Relaxed point defects in BaBeSi (P63/mmc)

Each is one defect in a periodic cell, named by the atoms that it adds and removes. Nearby atoms may have rearranged, and its site needn't be the most stable one. Unless it was free, the lattice is the bulk crystal's, which may come from another functional.

One Ba vacancy (Ba17Be18Si18), relaxed in r2SCAN+rVV10:
53
Lattice="0 0 9.9211 12.3189 0 0 -6.1595 10.6685 0" pbc="T T T"
Ba 3.96 0 0
Ba 8.359 0 0
Ba -1.98 3.43 0
Ba 1.98 3.43 0
Ba 6.159 3.556 0.024
Ba -4.179 7.239 0
Ba 4.179 7.239 0
Si 6.159 1.173 2.44
Si 4.096 4.748 2.44
Si 8.223 4.748 2.44
Be -2.056 5.925 2.439
Be 2.056 5.925 2.439
Be 0 9.487 2.439
Be 0 2.33 2.52
Be 4.094 2.363 2.487
Be 8.225 2.363 2.487
Si 0 4.744 2.462
Be 6.159 5.942 2.487
Si -2.051 8.296 2.462
Si 2.051 8.296 2.462
Be -4.141 9.503 2.52
Be 4.141 9.503 2.52
Si 2.058 1.188 2.575
Si 10.261 1.188 2.575
Si 6.159 8.292 2.575
Ba 0 0 4.961
Ba 4.127 0 4.961
Ba 8.192 0 4.961
Ba -2.064 3.574 4.961
Ba 2.064 3.574 4.961
Ba 6.159 3.556 4.953
Ba -4.096 7.094 4.961
Ba 0 7.112 4.968
Ba 4.096 7.094 4.961
Si 0 2.376 7.346
Si -4.102 9.48 7.346
Si 4.102 9.48 7.346
Be 2.018 1.165 7.402
Be 10.301 1.165 7.402
Be 0 4.727 7.434
Be -2.066 8.305 7.434
Be 2.066 8.305 7.434
Be 6.159 8.338 7.402
Be 6.159 1.182 7.482
Si 4.109 2.372 7.459
Si 8.21 2.372 7.459
Be 4.103 4.743 7.482
Be 8.216 4.743 7.482
Si -2.064 5.921 7.481
Si 2.064 5.921 7.481
Si 6.159 5.924 7.459
Si 0 9.495 7.481
Ba 0 7.112 9.898

One Be vacancy (Ba18Be17Si18), relaxed in r2SCAN+rVV10:
53
Lattice="0 0 9.9211 12.3189 0 0 -6.1595 10.6685 0" pbc="T T T"
Ba 0.004 0.009 0.009
Ba 4.038 0.039 0.008
Ba 2.047 3.547 0.009
Si 6.182 1.152 2.48
Si 10.169 1.161 2.48
Si -0.027 2.386 2.48
Be 8.203 2.414 2.48
Be 4.617 2.68 2.48
Si 8.217 4.738 2.48
Si -0.027 4.836 2.48
Si 4.105 4.796 2.48
Be -2.096 5.913 2.48
Be 2.036 5.945 2.48
Be 6.215 5.894 2.48
Si -2.013 8.294 2.48
Si 2.034 8.308 2.48
Si 6.111 8.271 2.48
Be -4.119 8.886 2.48
Be -0.002 9.483 2.48
Be 4.081 9.489 2.48
Ba 0.004 0.009 4.951
Ba 4.038 0.039 4.952
Ba -1.996 3.522 4.964
Ba 2.047 3.547 4.951
Ba 4.094 7.119 4.982
Ba -0.001 7.153 5.015
Ba 2.017 10.648 5.015
Ba 6.234 3.579 5.07
Ba 8.229 7.035 5.07
Be 2.047 1.189 7.441
Be 6.133 1.186 7.441
Be 10.28 1.173 7.441
Si 0.024 2.356 7.441
Si 4.093 2.373 7.441
Si 8.245 2.356 7.441
Be 0.017 4.734 7.441
Be 4.093 4.743 7.441
Be 8.264 4.712 7.441
Si -2.025 5.906 7.441
Si 2.047 5.92 7.441
Si 6.137 5.939 7.441
Be -2.068 8.32 7.441
Be 2.052 8.298 7.441
Be 6.151 8.308 7.441
Si -4.115 9.493 7.441
Si -0.06 9.517 7.441
Si 4.109 9.491 7.441
Ba 6.234 3.579 9.811
Ba 8.229 7.035 9.811
Ba -1.996 3.522 9.917
Ba 4.094 7.119 9.899
Ba -0.001 7.153 9.866
Ba 2.017 10.648 9.866

One Si vacancy (Ba18Be18Si17), relaxed in r2SCAN+rVV10:
53
Lattice="0 0 9.9211 12.3189 0 0 -6.1595 10.6685 0" pbc="T T T"
Ba 6.159 3.572 0.029
Ba 4.12 7.104 0.029
Ba 8.199 7.104 0.029
Ba 0 7.151 0.082
Ba -2.02 10.649 0.082
Ba 2.02 10.649 0.082
Si 2.039 1.194 2.48
Si 6.159 1.205 2.48
Si 10.28 1.194 2.48
Be 0 2.371 2.48
Be 4.094 2.381 2.48
Be 8.224 2.381 2.48
Si 0 4.725 2.48
Si 4.085 4.729 2.48
Si 8.234 4.729 2.48
Be -2.056 5.912 2.48
Be 2.056 5.912 2.48
Be 6.159 5.927 2.48
Si -2.07 8.288 2.48
Si 2.07 8.288 2.48
Si 6.159 8.322 2.48
Be -4.121 9.488 2.48
Be 0 9.483 2.48
Be 4.121 9.488 2.48
Ba 6.159 3.572 4.932
Ba 4.12 7.104 4.932
Ba 8.199 7.104 4.932
Ba 0 7.151 4.879
Ba -2.02 10.649 4.879
Ba 2.02 10.649 4.879
Ba 0 0.026 4.969
Ba -2.031 3.543 4.969
Ba 2.031 3.543 4.969
Be 2.48 0.939 7.441
Be 9.839 0.939 7.441
Be 6.159 1.138 7.441
Si 4.144 2.391 7.441
Si 8.175 2.391 7.441
Be 4.119 4.749 7.441
Be 8.2 4.749 7.441
Be 0 5.234 7.441
Si -2.09 5.95 7.441
Si 2.09 5.95 7.441
Si 6.159 5.927 7.441
Be -2.012 8.322 7.441
Be 2.012 8.322 7.441
Be 6.159 8.283 7.441
Si -4.105 9.44 7.441
Si 4.105 9.44 7.441
Si 0 9.483 7.441
Ba 0 0.026 9.913
Ba -2.031 3.543 9.913
Ba 2.031 3.543 9.913
